Relaxed point defects in MoIr (Pmma)

Each is one defect in a periodic cell, named by the atoms that it adds and removes. Nearby atoms may have rearranged, and its site needn't be the most stable one. Unless it was free, the lattice is the bulk crystal's, which may come from another functional.

V in place of one Mo atom (Ir24Mo23V), relaxed in LDA:
48
Lattice="0 8.1965 -4.7689 0 8.1965 4.7689 8.7744 0 4.7689" pbc="T T T"
V 1.097 8.197 -3.928
Ir 1.097 6.835 -1.553
Ir 1.097 9.558 -1.553
Ir 1.097 4.098 -1.547
Ir 1.097 12.295 -1.547
Mo 3.286 5.464 -0.817
Mo 3.289 8.197 -0.818
Mo 3.286 10.929 -0.817
Mo 1.097 2.726 0.814
Mo 1.097 5.464 0.817
Mo 5.488 5.466 0.818
Mo 1.097 8.197 0.817
Mo 5.485 8.197 0.814
Mo 1.097 10.929 0.817
Mo 5.488 10.927 0.818
Mo 1.097 13.667 0.814
Ir 3.273 1.358 1.536
Ir 3.292 4.098 1.546
Ir 3.288 6.831 1.547
Ir 7.695 6.838 1.536
Ir 3.288 9.562 1.547
Ir 7.695 9.555 1.536
Ir 3.292 12.295 1.546
Ir 3.273 15.035 1.536
Ir 5.483 1.364 3.218
Ir 5.484 4.098 3.223
Ir 1.097 6.84 3.243
Ir 5.484 6.832 3.218
Ir 1.097 9.553 3.243
Ir 5.484 9.561 3.218
Ir 5.484 12.295 3.223
Ir 5.483 15.029 3.218
Mo 7.677 2.731 3.952
Mo 3.291 5.466 3.952
Mo 7.682 5.464 3.952
Mo 3.295 8.197 3.961
Mo 7.679 8.197 3.951
Mo 3.291 10.927 3.952
Mo 7.682 10.929 3.952
Mo 7.677 13.662 3.952
Mo 5.48 5.466 5.587
Mo 5.483 8.197 5.583
Mo 5.48 10.927 5.587
Ir 7.676 4.098 6.315
Ir 7.68 6.831 6.316
Ir 7.68 9.562 6.316
Ir 7.676 12.295 6.315
Mo 7.673 8.197 8.73

V in place of one Ir atom (Ir23Mo24V), relaxed in LDA:
48
Lattice="0 8.1965 -4.7689 0 8.1965 4.7689 8.7744 0 4.7689" pbc="T T T"
Mo 1.097 8.193 -3.95
Ir 1.097 4.084 -1.552
Ir 1.097 6.839 -1.566
Ir 1.097 12.286 -1.566
V 1.097 9.563 -1.519
Mo 3.278 5.472 -0.82
Mo 3.322 8.206 -0.813
Mo 3.322 10.919 -0.813
Mo 1.097 2.736 0.819
Mo 1.097 5.471 0.81
Mo 5.484 5.464 0.812
Mo 1.097 8.22 0.814
Mo 5.481 8.198 0.816
Mo 1.097 10.906 0.814
Mo 5.481 10.928 0.816
Mo 1.097 13.654 0.81
Ir 3.288 4.093 1.546
Ir 3.293 6.831 1.548
Ir 7.68 6.835 1.546
Ir 3.293 9.563 1.547
Ir 3.293 12.294 1.548
Ir 3.288 15.032 1.546
Ir 3.282 1.366 1.57
Ir 7.686 9.563 1.57
Ir 5.484 1.366 3.216
Ir 5.493 4.099 3.218
Ir 1.097 6.845 3.217
Ir 5.475 6.83 3.218
Ir 1.097 9.563 3.224
Ir 5.484 9.563 3.216
Ir 5.475 12.295 3.218
Ir 5.493 15.027 3.218
Mo 3.278 5.457 3.949
Mo 7.69 5.472 3.949
Mo 7.69 13.653 3.949
Mo 7.677 2.728 3.958
Mo 3.291 8.201 3.958
Mo 7.646 8.206 3.956
Mo 3.291 10.924 3.958
Mo 7.646 10.919 3.956
Mo 5.484 5.464 5.581
Mo 5.487 8.198 5.585
Mo 5.487 10.928 5.585
Ir 7.68 4.093 6.315
Ir 7.675 6.831 6.317
Ir 7.675 9.563 6.315
Ir 7.675 12.294 6.317
Mo 7.677 8.201 8.727
